Relaxed structures from a DFT study of interstitial B at the coherent twin boundary on (112) in W (Im-3m)

They can include metastable forms and reference structures, such as a clean host or a free molecule. Learned potentials proposed many of the starting structures, and made any amorphous part.

A guest at one site (BW168), relaxed in r2SCAN with the slip held:
169
Lattice="0 -8.9631 0 8.2331 4.4815 0 0 0 36.4246" pbc="T T T"
W 0.922 -6.723 1.225
W 3.667 -6.724 1.225
W 0.922 -2.243 1.225
W 3.667 -2.242 1.225
W 6.412 -2.242 1.225
W 6.412 2.239 1.225
W 0.009 -4.483 2.518
W 2.753 -4.483 2.518
W 5.497 -4.483 2.518
W 0.009 -0.002 2.517
W 2.753 -0.002 2.517
W 5.498 -0.002 2.518
W 1.84 -6.724 3.811
W 1.84 -2.242 3.811
W 4.584 -2.242 3.811
W 7.329 -2.243 3.81
W 4.584 2.239 3.811
W 7.329 2.239 3.81
W 0.927 -4.483 5.095
W 3.671 -4.483 5.095
W 6.416 -4.483 5.095
W 0.927 -0.002 5.095
W 3.671 -0.002 5.095
W 6.415 -0.002 5.096
W 2.742 -6.724 6.393
W 2.742 -2.242 6.393
W 5.486 -2.242 6.392
W 8.231 -2.242 6.393
W 5.486 2.239 6.392
W 8.231 2.239 6.393
W 1.83 -4.483 7.653
W 4.574 -4.483 7.653
W 7.319 -4.483 7.653
W 1.83 -0.002 7.653
W 4.575 -0.002 7.654
W 7.319 -0.002 7.654
W 0.885 -6.724 9.02
W 3.63 -6.723 9.02
W 0.885 -2.242 9.02
W 3.63 -2.244 9.02
W 6.374 -2.244 9.02
W 6.374 2.241 9.02
W 1.83 -4.483 10.387
W 4.574 -4.483 10.387
W 7.319 -4.483 10.387
W 1.83 -0.002 10.387
W 4.575 -0.002 10.387
W 7.319 -0.002 10.387
W 2.742 -6.724 11.648
W 2.742 -2.242 11.648
W 5.486 -2.242 11.648
W 8.231 -2.242 11.648
W 5.486 2.239 11.648
W 8.231 2.239 11.648
W 0.927 -4.483 12.946
W 3.671 -4.483 12.946
W 6.416 -4.483 12.946
W 0.927 -0.002 12.945
W 3.671 -0.002 12.945
W 6.415 -0.002 12.945
W 1.84 -6.724 14.229
W 1.84 -2.242 14.229
W 4.584 -2.242 14.23
W 7.329 -2.243 14.23
W 4.584 2.239 14.23
W 7.329 2.239 14.23
W 0.009 -4.483 15.523
W 2.753 -4.483 15.523
W 5.497 -4.483 15.523
W 0.009 -0.002 15.524
W 2.753 -0.002 15.524
W 5.498 -0.002 15.523
W 0.922 -6.723 16.816
W 3.667 -6.724 16.816
W 0.922 -2.243 16.816
W 3.667 -2.242 16.816
W 6.412 -2.242 16.815
W 6.412 2.239 16.815
W 1.835 -4.483 18.107
W 4.581 -4.483 18.108
W 7.324 -4.483 18.108
W 1.835 -0.002 18.108
W 4.581 -0.002 18.108
W 7.324 -0.002 18.107
W 0.005 -6.724 19.401
W 2.749 -6.725 19.4
W 0.005 -2.242 19.401
W 2.749 -2.241 19.4
W 5.493 -2.242 19.401
W 5.493 2.239 19.401
W 0.918 -4.483 20.687
W 3.662 -4.483 20.69
W 6.405 -4.483 20.695
W 0.914 -0.002 20.696
W 3.657 -0.002 20.693
W 6.405 -0.002 20.692
W 1.828 -6.726 21.986
W 1.828 -2.24 21.986
W 4.571 -2.24 21.986
W 7.314 -2.243 21.986
W 4.571 2.237 21.986
W 7.314 2.24 21.986
W 2.753 -4.483 23.246
W 5.483 -4.483 23.275
W 8.224 -4.483 23.283
W 2.728 -0.002 23.279
W 5.466 -0.002 23.26
W 8.231 -0.002 23.264
W 0.909 -6.725 24.569
W 3.657 -6.721 24.581
W 6.392 -2.256 24.57
W 0.909 -2.241 24.569
W 3.657 -2.245 24.581
W 6.392 2.253 24.57
W 7.168 -0.002 25.733
W 1.866 -4.483 25.774
W 4.512 -0.002 25.85
W 4.589 -4.483 25.858
W 7.309 -4.483 25.861
W 1.808 -0.002 25.855
W 0.039 -6.706 27.233
W 2.781 -6.735 27.233
B 0.373 -4.483 27.233
W 0.039 -2.26 27.233
W 2.781 -2.231 27.233
W 5.484 -2.231 27.233
W 5.484 2.228 27.233
W 4.589 -4.483 28.608
W 7.309 -4.483 28.604
W 1.808 -0.002 28.61
W 4.512 -0.002 28.615
W 1.866 -4.483 28.691
W 7.168 -0.002 28.732
W 0.909 -6.725 29.896
W 3.657 -6.721 29.885
W 6.392 -2.256 29.895
W 0.909 -2.241 29.896
W 3.657 -2.245 29.885
W 6.392 2.253 29.895
W 2.753 -4.483 31.22
W 5.483 -4.483 31.19
W 8.224 -4.483 31.182
W 2.728 -0.002 31.187
W 5.466 -0.002 31.205
W 8.231 -0.002 31.201
W 1.828 -6.726 32.479
W 1.828 -2.24 32.479
W 4.571 -2.24 32.479
W 7.314 -2.243 32.479
W 4.571 2.237 32.479
W 7.314 2.24 32.479
W 0.918 -4.483 33.778
W 3.662 -4.483 33.775
W 6.405 -4.483 33.771
W 0.914 -0.002 33.769
W 3.657 -0.002 33.773
W 6.405 -0.002 33.773
W 0.005 -6.724 35.065
W 2.749 -6.725 35.065
W 0.005 -2.242 35.065
W 2.749 -2.241 35.065
W 5.493 -2.242 35.064
W 5.493 2.239 35.064
W 1.835 -4.483 36.358
W 4.581 -4.483 36.358
W 7.324 -4.483 36.357
W 1.835 -0.002 36.357
W 4.581 -0.002 36.357
W 7.324 -0.002 36.358

A guest at one site (BW168), relaxed in r2SCAN with the slip held:
169
Lattice="0 -8.9631 0 8.2331 4.4815 0 0 0 36.4246" pbc="T T T"
W 0.939 -6.734 1.238
W 3.684 -6.734 1.239
W 0.939 -2.252 1.236
W 3.683 -2.252 1.237
W 6.427 -2.252 1.238
W 6.427 2.229 1.237
W 0.034 -4.491 2.529
W 2.778 -4.491 2.528
W 5.522 -4.491 2.529
W 0.034 -0.01 2.529
W 2.778 -0.01 2.529
W 5.522 -0.01 2.529
W 1.87 -6.729 3.823
W 1.87 -2.247 3.822
W 4.614 -2.247 3.822
W 7.359 -2.247 3.822
W 4.614 2.234 3.823
W 7.359 2.234 3.822
W 0.962 -4.483 5.105
W 3.707 -4.483 5.106
W 6.451 -4.484 5.106
W 0.963 -0.002 5.106
W 3.707 -0.002 5.106
W 6.451 -0.002 5.106
W 0.034 -6.718 6.403
W 2.779 -6.718 6.403
W 0.035 -2.236 6.403
W 2.779 -2.236 6.403
W 5.523 -2.236 6.403
W 5.523 2.245 6.403
W 1.876 -4.469 7.662
W 4.62 -4.469 7.661
W 7.364 -4.469 7.661
W 1.876 0.013 7.662
W 4.62 0.013 7.661
W 7.364 0.013 7.661
W 0.902 -6.694 9.033
W 3.646 -6.694 9.034
W 0.902 -2.213 9.034
W 3.646 -2.213 9.033
W 6.391 -2.213 9.033
W 6.391 2.269 9.033
W 1.795 -4.468 10.393
W 4.54 -4.468 10.393
W 7.284 -4.468 10.393
W 1.795 0.013 10.393
W 4.54 0.013 10.393
W 7.284 0.013 10.393
W 2.707 -6.717 11.656
W 2.707 -2.236 11.657
W 5.451 -2.236 11.657
W 8.196 -2.236 11.657
W 5.451 2.246 11.657
W 8.196 2.246 11.657
W 0.886 -4.483 12.954
W 3.63 -4.483 12.953
W 6.375 -4.483 12.953
W 0.886 -0.002 12.953
W 3.63 -0.001 12.953
W 6.375 -0.001 12.953
W 1.8 -6.729 14.236
W 1.8 -2.247 14.237
W 4.544 -2.247 14.237
W 7.289 -2.247 14.237
W 4.544 2.234 14.236
W 7.289 2.234 14.237
W 2.715 -4.491 15.529
W 5.46 -4.491 15.529
W 8.204 -4.491 15.529
W 2.715 -0.01 15.529
W 5.46 -0.01 15.529
W 8.204 -0.01 15.529
W 0.89 -6.733 16.822
W 3.635 -6.733 16.821
W 0.89 -2.252 16.822
W 3.635 -2.252 16.821
W 6.379 -2.252 16.821
W 6.379 2.23 16.82
W 1.813 -4.492 18.113
W 4.557 -4.492 18.112
W 7.302 -4.492 18.113
W 1.813 -0.012 18.113
W 4.557 -0.012 18.112
W 7.302 -0.012 18.113
W 2.736 -6.732 19.4
W 2.737 -2.25 19.405
W 5.483 -2.25 19.404
W 8.227 -2.25 19.403
W 5.484 2.231 19.399
W 8.227 2.231 19.404
W 0.919 -4.488 20.699
W 3.666 -4.486 20.693
W 6.411 -4.487 20.696
W 0.919 -0.007 20.698
W 3.666 -0.009 20.692
W 6.412 -0.008 20.696
W 1.844 -6.724 21.982
W 1.844 -2.242 21.991
W 4.593 -2.242 21.991
W 7.336 -2.242 21.993
W 4.598 2.238 21.967
W 7.337 2.239 21.991
W 0.034 -4.479 23.285
W 2.775 -4.47 23.266
W 5.529 -4.47 23.273
W 0.034 0.007 23.285
W 2.775 -0.002 23.267
W 5.529 -0.003 23.273
W 3.744 -6.711 24.484
W 0.974 -6.71 24.568
W 0.966 -2.228 24.586
W 3.711 -2.228 24.576
W 6.471 -2.228 24.581
W 6.475 2.253 24.574
W 1.912 -4.451 25.843
W 4.669 -4.44 25.823
W 1.911 0.015 25.843
W 4.666 0.005 25.821
W 7.393 -4.452 25.875
W 7.392 0.016 25.875
W 2.992 -6.686 26.924
W 0.051 -6.682 27.239
W 0.074 -2.202 27.229
W 2.801 -2.2 27.201
W 5.523 -2.202 27.212
W 5.616 2.278 27.205
B 1.844 -6.684 28.54
W 1.77 -4.487 28.611
W 4.529 -4.464 28.577
W 7.266 -4.454 28.635
W 4.529 0.027 28.578
W 7.266 0.017 28.636
W 1.769 0.061 28.613
W 3.615 -6.709 29.862
W 0.888 -2.226 29.883
W 3.606 -2.228 29.859
W 6.301 -2.229 29.889
W 6.377 2.253 29.87
W 0.678 -6.713 30.163
W 2.694 -4.481 31.194
W 5.427 -4.484 31.183
W 2.695 0.009 31.194
W 5.427 0.012 31.183
W 8.169 0.046 31.22
W 8.169 4.445 31.221
W 1.819 -6.725 32.537
W 1.806 -2.242 32.478
W 4.535 -2.243 32.476
W 7.257 -2.243 32.527
W 4.55 2.239 32.483
W 7.283 2.24 32.488
W 0.899 -4.483 33.792
W 3.649 -4.485 33.78
W 6.384 -4.49 33.784
W 0.899 -0.012 33.792
W 3.649 -0.01 33.781
W 6.384 -0.004 33.783
W 2.751 -6.732 35.083
W 0.001 -2.25 35.076
W 2.745 -2.25 35.071
W 5.484 -2.25 35.08
W 8.232 -2.25 35.085
W 5.489 2.231 35.074
W 1.845 -4.492 36.371
W 4.587 -4.493 36.367
W 7.33 -4.493 36.37
W 1.845 -0.012 36.371
W 4.587 -0.011 36.367
W 7.33 -0.011 36.37

A guest at one site (BW168), relaxed in r2SCAN with the slip held:
169
Lattice="0 -8.9631 0 8.2331 4.4815 0 0 0 36.4246" pbc="T T T"
W 0.905 -6.735 1.211
W 3.649 -6.735 1.212
W 0.904 -2.253 1.211
W 3.649 -2.254 1.211
W 6.393 -2.254 1.211
W 6.393 2.228 1.212
W 2.74 -4.495 2.504
W 5.484 -4.495 2.504
W 2.74 -0.013 2.504
W 5.484 -0.013 2.504
W 8.228 -0.013 2.504
W 8.228 4.468 2.504
W 1.833 -6.735 3.798
W 1.833 -2.253 3.798
W 4.578 -2.253 3.798
W 7.322 -2.253 3.798
W 4.577 2.228 3.798
W 7.322 2.229 3.798
W 0.929 -4.491 5.082
W 3.673 -4.491 5.082
W 6.417 -4.491 5.082
W 0.929 -0.01 5.082
W 3.673 -0.01 5.082
W 6.417 -0.01 5.082
W 0.012 -6.728 6.38
W 2.757 -6.728 6.38
W 0.012 -2.246 6.38
W 2.757 -2.246 6.38
W 5.501 -2.246 6.38
W 5.501 2.235 6.38
W 1.858 -4.481 7.644
W 4.602 -4.481 7.643
W 7.346 -4.481 7.643
W 1.858 0 7.644
W 4.601 0 7.644
W 7.346 0 7.643
W 0.953 -6.711 9.011
W 3.697 -6.71 9.012
W 0.953 -2.23 9.011
W 3.697 -2.23 9.011
W 6.441 -2.229 9.011
W 6.442 2.252 9.011
W 1.858 -4.48 10.379
W 4.603 -4.48 10.378
W 7.348 -4.481 10.378
W 1.858 0.001 10.379
W 4.603 0.002 10.379
W 7.348 0.001 10.378
W 0.015 -6.726 11.642
W 2.76 -6.726 11.641
W 0.015 -2.245 11.643
W 2.76 -2.245 11.642
W 5.504 -2.245 11.642
W 5.504 2.236 11.641
W 0.933 -4.491 12.94
W 3.677 -4.49 12.94
W 6.422 -4.49 12.94
W 0.933 -0.009 12.939
W 3.678 -0.01 12.94
W 6.422 -0.009 12.94
W 1.838 -6.735 14.222
W 1.84 -2.254 14.225
W 4.585 -2.254 14.225
W 7.328 -2.254 14.224
W 4.585 2.227 14.222
W 7.329 2.227 14.224
W 0.003 -4.498 15.519
W 2.747 -4.496 15.517
W 5.493 -4.496 15.518
W 0.003 -0.016 15.517
W 2.749 -0.018 15.515
W 5.495 -0.018 15.52
W 0.913 -6.742 16.808
W 3.663 -6.739 16.797
W 0.912 -2.263 16.813
W 3.662 -2.261 16.815
W 6.406 -2.258 16.816
W 6.404 2.223 16.81
W 1.827 -4.501 18.104
W 4.574 -4.495 18.103
W 7.312 -4.5 18.102
W 1.831 -0.031 18.092
W 4.578 -0.025 18.105
W 7.32 -0.022 18.12
W 2.769 -6.748 19.341
W 0.006 -6.746 19.399
W 2.737 -2.274 19.406
W 5.495 -2.259 19.412
W 5.492 2.225 19.391
W 8.223 2.219 19.398
W 0.907 -4.505 20.731
W 3.661 -4.498 20.695
W 6.394 -4.471 20.694
W 0.896 -0.059 20.662
W 3.682 -0.06 20.675
W 6.39 0.003 20.717
W 2.026 -6.98 21.839
W 4.552 -2.251 22.011
W 1.805 -2.246 22.016
W 7.336 -2.21 22.018
W 4.611 2.252 22.001
W 7.288 2.306 21.987
B 0.918 -5.575 22.659
W 2.704 -4.482 23.298
W 5.477 -4.443 23.3
W 8.22 -4.448 23.297
W 2.732 -0.04 23.321
W 5.411 0.014 23.314
W 7.994 0.28 23.472
W 0.898 -6.666 24.583
W 3.652 -6.696 24.594
W 3.652 -2.224 24.621
W 6.386 -2.198 24.619
W 6.361 2.329 24.642
W 0.914 -2.16 24.652
W 1.797 -4.431 25.887
W 4.545 -4.436 25.869
W 7.309 -4.419 25.875
W 4.544 0.043 25.885
W 1.823 0.05 25.884
W 7.277 0.054 25.952
W 2.787 -6.666 27.24
W 0.049 -6.684 27.26
W 0.045 -2.176 27.267
W 2.793 -2.189 27.258
W 5.535 -2.199 27.256
W 5.528 2.303 27.26
W 1.844 -4.447 28.614
W 4.586 -4.448 28.614
W 7.331 -4.445 28.623
W 1.846 0.034 28.619
W 4.593 0.034 28.617
W 7.33 0.031 28.64
W 0.925 -6.699 29.88
W 3.665 -6.7 29.879
W 0.925 -2.218 29.884
W 3.668 -2.219 29.881
W 6.411 -2.221 29.885
W 6.41 2.267 29.887
W 2.734 -4.47 31.178
W 5.477 -4.469 31.18
W 8.224 -4.468 31.18
W 2.735 0.013 31.179
W 5.476 0.012 31.181
W 8.224 0.012 31.183
W 1.817 -6.718 32.465
W 1.816 -2.236 32.465
W 4.56 -2.237 32.465
W 7.305 -2.237 32.466
W 4.56 2.245 32.465
W 7.305 2.245 32.466
W 0.901 -4.484 33.759
W 3.645 -4.484 33.758
W 6.389 -4.484 33.758
W 0.901 -0.002 33.759
W 3.645 -0.002 33.758
W 6.39 -0.002 33.759
W 2.73 -6.73 35.051
W 2.731 -2.248 35.052
W 5.475 -2.248 35.051
W 8.219 -2.248 35.052
W 5.474 2.234 35.051
W 8.219 2.234 35.052
W 1.817 -4.492 36.343
W 4.561 -4.492 36.343
W 7.305 -4.492 36.344
W 1.817 -0.011 36.343
W 4.561 -0.011 36.344
W 7.305 -0.011 36.344

A guest at one site (BW168), relaxed in r2SCAN with the slip held:
169
Lattice="0 -8.9631 0 8.2331 4.4815 0 0 0 36.4246" pbc="T T T"
W 0.908 -6.736 1.211
W 3.652 -6.736 1.211
W 0.908 -2.255 1.211
W 3.652 -2.255 1.211
W 6.396 -2.255 1.211
W 6.396 2.227 1.211
W 2.739 -4.493 2.503
W 5.483 -4.493 2.503
W 2.739 -0.011 2.503
W 5.483 -0.011 2.503
W 8.227 -0.011 2.503
W 8.227 4.47 2.503
W 1.828 -6.729 3.795
W 1.828 -2.247 3.795
W 4.572 -2.247 3.795
W 7.317 -2.247 3.795
W 4.572 2.234 3.795
W 7.317 2.234 3.795
W 0.919 -4.481 5.078
W 3.663 -4.481 5.078
W 6.407 -4.481 5.078
W 0.919 0.001 5.078
W 3.663 0.001 5.078
W 6.407 0 5.078
W 2.74 -6.713 6.375
W 2.739 -2.231 6.375
W 5.483 -2.231 6.375
W 8.228 -2.231 6.375
W 5.484 2.25 6.375
W 8.228 2.25 6.375
W 1.835 -4.46 7.635
W 4.58 -4.46 7.636
W 7.324 -4.46 7.635
W 1.835 0.021 7.635
W 4.58 0.021 7.636
W 7.324 0.021 7.635
W 0.904 -6.68 9.002
W 3.648 -6.68 9.003
W 0.904 -2.198 9.004
W 3.648 -2.198 9.004
W 6.392 -2.198 9.003
W 6.393 2.283 9.004
W 1.812 -4.462 10.368
W 4.556 -4.462 10.368
W 7.3 -4.462 10.367
W 1.812 0.019 10.368
W 4.556 0.019 10.368
W 7.3 0.02 10.367
W 2.717 -6.715 11.628
W 2.716 -2.234 11.63
W 5.46 -2.234 11.63
W 8.205 -2.234 11.628
W 5.46 2.248 11.631
W 8.205 2.248 11.632
W 0.893 -4.482 12.926
W 3.635 -4.483 12.929
W 6.378 -4.484 12.927
W 0.893 -0.003 12.926
W 3.635 -0.003 12.929
W 6.378 -0.001 12.927
W 1.805 -6.731 14.202
W 1.798 -2.25 14.217
W 4.537 -2.25 14.208
W 7.285 -2.25 14.204
W 4.543 2.232 14.214
W 7.286 2.231 14.212
W 2.71 -4.492 15.51
W 5.444 -4.498 15.505
W 8.193 -4.5 15.498
W 2.71 -0.016 15.51
W 5.445 -0.011 15.505
W 8.193 -0.008 15.498
W 0.891 -6.737 16.746
W 3.623 -6.738 16.807
W 0.881 -2.256 16.809
W 3.609 -2.256 16.813
W 6.326 -2.256 16.763
W 6.357 2.225 16.802
W 1.787 -4.498 18.1
W 4.523 -4.505 18.111
W 7.263 -4.539 18.072
W 1.788 -0.012 18.101
W 4.523 -0.006 18.111
W 7.263 0.027 18.073
W 8.007 -2.255 19.117
W 2.717 -6.733 19.429
W 2.707 -2.252 19.423
W 5.404 -2.253 19.402
W 5.479 2.228 19.417
W 8.217 2.231 19.408
B 0.936 -6.705 20.719
W 0.924 -4.51 20.72
W 3.674 -4.495 20.74
W 6.406 -4.484 20.698
W 0.924 0.03 20.719
W 3.674 -0.002 20.739
W 6.405 -0.012 20.697
W 1.857 -2.24 22.026
W 4.6 -2.243 22.016
W 7.365 -2.242 22.001
W 4.671 2.238 22.034
W 7.37 2.24 22.011
W 2.071 -6.722 22.336
W 0.056 -4.477 23.329
W 5.554 -4.467 23.315
W 0.057 0.009 23.327
W 5.554 -0.004 23.315
W 2.815 -4.43 23.357
W 2.816 -0.041 23.357
W 0.977 -2.226 24.625
W 3.733 -2.228 24.63
W 6.47 -2.227 24.622
W 6.481 2.255 24.616
W 0.97 -6.706 24.699
W 3.768 -6.707 24.677
W 7.385 -4.459 25.891
W 1.906 -4.447 25.911
W 4.654 -4.449 25.898
W 1.907 0.019 25.91
W 4.653 0.021 25.897
W 7.385 0.03 25.891
W 0.072 -6.674 27.267
W 2.827 -6.674 27.27
W 0.078 -2.192 27.255
W 2.824 -2.193 27.262
W 5.567 -2.193 27.254
W 5.57 2.289 27.264
W 1.844 -4.455 28.636
W 4.59 -4.458 28.63
W 7.334 -4.456 28.627
W 1.844 0.025 28.635
W 4.59 0.028 28.629
W 7.334 0.027 28.627
W 0.933 -6.709 29.892
W 3.678 -6.709 29.894
W 0.933 -2.227 29.889
W 3.679 -2.228 29.889
W 6.421 -2.227 29.888
W 6.423 2.254 29.887
W 2.743 -4.478 31.187
W 5.487 -4.478 31.185
W 8.23 -4.478 31.186
W 2.742 0.003 31.187
W 5.487 0.004 31.185
W 8.23 0.003 31.186
W 1.826 -6.727 32.471
W 1.827 -2.245 32.47
W 4.571 -2.245 32.469
W 7.315 -2.245 32.469
W 4.572 2.236 32.47
W 7.315 2.237 32.469
W 0.909 -4.491 33.762
W 3.655 -4.491 33.763
W 6.398 -4.491 33.762
W 0.91 -0.01 33.762
W 3.655 -0.01 33.763
W 6.398 -0.01 33.762
W 2.738 -6.736 35.054
W 2.738 -2.254 35.053
W 5.482 -2.254 35.053
W 8.227 -2.254 35.053
W 5.483 2.227 35.053
W 8.227 2.227 35.053
W 1.822 -4.496 36.345
W 4.566 -4.496 36.345
W 7.311 -4.496 36.345
W 1.822 -0.015 36.345
W 4.566 -0.015 36.345
W 7.311 -0.015 36.345
